Relaxed surfaces of Pt3SbBi2 (Cmcm)

Miller indices refer to the conventional cell with roughly a = 4.3 Å, b = 22.3 Å, c = 5.5 Å. A slab's termination, or an adsorbate's site, needn't be the most stable one. Unless it was free, the lattice is the bulk crystal's, which may come from another functional.

A (100) slab (20 Bi, 30 Pt and 10 Sb atoms), relaxed in PBEsol:
60
Lattice="5.4892 0 0 0 22.3343 0 0 0 23.0532" pbc="T T F"
Bi 4.117 5.122 7.131
Bi 1.372 17.213 7.131
Bi 1.372 2.334 7.17
Bi 4.117 20 7.17
Sb 1.372 9.855 7.327
Sb 4.117 12.479 7.327
Pt 0.01 7.525 7.48
Pt 2.734 7.525 7.48
Pt 2.755 14.809 7.48
Pt 5.479 14.809 7.48
Pt 0 0 7.781
Pt 2.745 0 7.781
Pt 2.758 3.655 9.231
Pt 5.475 3.655 9.231
Pt 0.014 18.68 9.231
Pt 2.731 18.68 9.231
Bi 1.372 6.102 9.377
Bi 4.117 8.748 9.449
Pt 0 11.167 9.391
Pt 2.745 11.167 9.391
Bi 1.372 13.586 9.449
Bi 4.117 16.232 9.377
Sb 4.117 1.357 9.539
Sb 1.372 20.977 9.539
Pt 0 0 11.527
Pt 2.745 0 11.527
Bi 1.372 2.566 11.527
Bi 4.117 4.936 11.527
Pt 0.02 7.472 11.527
Pt 2.725 7.472 11.527
Sb 1.372 9.941 11.527
Sb 4.117 12.394 11.527
Pt 2.765 14.862 11.527
Pt 5.469 14.862 11.527
Bi 1.372 17.398 11.527
Bi 4.117 19.768 11.527
Sb 4.117 1.357 13.514
Sb 1.372 20.977 13.514
Bi 4.117 8.748 13.604
Bi 1.372 13.586 13.604
Bi 1.372 6.102 13.676
Pt 0 11.167 13.662
Pt 2.745 11.167 13.662
Bi 4.117 16.232 13.676
Pt 2.758 3.655 13.823
Pt 5.475 3.655 13.823
Pt 0.014 18.68 13.823
Pt 2.731 18.68 13.823
Pt 0 0 15.272
Pt 2.745 0 15.272
Pt 0.01 7.525 15.573
Pt 2.734 7.525 15.573
Pt 2.755 14.809 15.573
Pt 5.479 14.809 15.573
Sb 1.372 9.855 15.726
Sb 4.117 12.479 15.726
Bi 1.372 2.334 15.883
Bi 4.117 5.122 15.922
Bi 1.372 17.213 15.922
Bi 4.117 20 15.883

A (190) slab (20 Bi, 30 Pt and 10 Sb atoms), relaxed in PBEsol:
60
Lattice="5.4892 0 0 0 22.328 0 0 0 23.2191" pbc="T T F"
Bi 1.372 1.567 7.173
Bi 1.372 16.212 7.156
Bi 4.117 21.034 7.156
Bi 4.117 6.334 7.284
Sb 4.117 13.266 7.431
Sb 1.372 8.673 7.543
Pt 2.755 18.595 7.494
Pt 5.479 18.595 7.494
Pt 0.021 3.989 7.653
Pt 2.723 3.989 7.653
Pt 2.757 10.951 7.839
Pt 5.477 10.951 7.839
Pt 0.013 0.107 9.238
Pt 2.732 0.107 9.238
Pt 2.75 14.828 9.24
Pt 5.484 14.828 9.24
Bi 4.117 2.502 9.425
Bi 4.117 17.264 9.44
Bi 1.372 19.978 9.366
Sb 1.372 5.08 9.624
Pt 2.753 7.403 9.6
Pt 5.481 7.403 9.6
Bi 1.372 12.447 9.627
Sb 4.117 9.751 9.737
Bi 4.117 21.171 11.404
Sb 1.372 1.261 11.46
Pt 0.012 18.666 11.524
Pt 2.733 18.666 11.524
Pt 0 3.721 11.61
Pt 2.745 3.721 11.61
Bi 1.372 16.053 11.551
Pt 2.756 11.103 11.695
Pt 5.477 11.103 11.695
Bi 4.117 13.716 11.668
Sb 4.117 6.18 11.759
Bi 1.372 8.598 11.815
Sb 1.372 20.018 13.482
Pt 0.008 0.038 13.619
Pt 2.736 0.038 13.619
Sb 4.117 2.361 13.595
Bi 4.117 17.322 13.592
Bi 1.372 4.939 13.794
Bi 1.372 12.505 13.779
Bi 4.117 9.791 13.853
Pt 2.757 7.335 13.981
Pt 5.476 7.335 13.981
Pt 0.006 14.942 13.979
Pt 2.739 14.942 13.979
Pt 0.012 18.818 15.38
Pt 2.732 18.818 15.38
Pt 2.766 3.452 15.566
Pt 5.468 3.452 15.566
Pt 0.01 11.174 15.725
Pt 2.734 11.174 15.725
Sb 4.117 21.097 15.676
Sb 1.372 16.503 15.789
Bi 1.372 1.108 15.935
Bi 4.117 5.874 16.046
Bi 1.372 8.735 16.063
Bi 4.117 13.557 16.063

A (110) slab (12 Bi, 18 Pt and 6 Sb atoms), relaxed in PBEsol:
36
Lattice="5.4892 0 0 0 11.3719 0 0 0 26.6658" pbc="T T F"
Sb 4.117 1.611 7.58
Pt 2.748 3.891 7.975
Pt 5.486 3.891 7.975
Bi 1.372 6.325 8.01
Bi 4.117 9.038 8.511
Pt 2.756 11.347 9.376
Pt 5.478 11.347 9.376
Bi 1.372 2.348 9.726
Bi 4.117 4.945 10.097
Pt 0.019 7.42 10.315
Pt 2.726 7.42 10.315
Sb 1.372 9.712 10.991
Sb 4.117 0.827 11.608
Pt 2.755 3.192 12.042
Pt 5.478 3.192 12.042
Bi 1.372 5.689 12.292
Bi 4.117 8.132 12.72
Pt 0 10.56 13.333
Pt 2.745 10.56 13.333
Bi 1.372 1.616 13.945
Bi 4.117 4.059 14.374
Pt 0.011 6.557 14.624
Pt 2.734 6.557 14.624
Sb 1.372 8.922 15.058
Sb 4.117 0.037 15.674
Pt 2.763 2.328 16.351
Pt 5.47 2.328 16.351
Bi 1.372 4.804 16.569
Bi 4.117 7.4 16.939
Pt 0.011 9.773 17.29
Pt 2.733 9.773 17.29
Bi 1.372 0.71 18.155
Bi 4.117 3.423 18.656
Pt 0.003 5.858 18.69
Pt 2.741 5.858 18.69
Sb 1.372 8.138 19.085

A (130) slab (12 Bi, 18 Pt and 6 Sb atoms), relaxed in PBEsol:
36
Lattice="5.4892 0 0 0 12.8935 0 0 0 24.428" pbc="T T F"
Bi 4.117 0.053 7.381
Bi 4.117 8.641 7.365
Sb 4.117 4.215 7.576
Pt 2.754 6.399 8.482
Pt 5.48 6.399 8.482
Pt 0.018 10.837 8.535
Pt 2.727 10.837 8.535
Pt 2.751 2.102 8.753
Pt 5.482 2.102 8.753
Bi 1.372 8.584 9.589
Bi 1.372 4.317 9.715
Sb 1.372 12.884 9.712
Bi 4.117 6.465 10.998
Bi 4.117 10.747 10.963
Sb 4.117 2.131 11.115
Pt 0 0 12.214
Pt 2.745 0 12.214
Pt 2.758 4.26 12.226
Pt 5.476 4.26 12.226
Pt 0.013 8.634 12.202
Pt 2.731 8.634 12.202
Sb 1.372 10.763 13.313
Bi 1.372 6.428 13.43
Bi 1.372 2.146 13.465
Sb 4.117 0.01 14.716
Bi 4.117 8.576 14.713
Bi 4.117 4.309 14.839
Pt 0.007 10.791 15.675
Pt 2.738 10.791 15.675
Pt 2.762 2.057 15.893
Pt 5.472 2.057 15.893
Pt 0.009 6.495 15.946
Pt 2.735 6.495 15.946
Sb 1.372 8.678 16.852
Bi 1.372 12.84 17.047
Bi 1.372 4.252 17.063
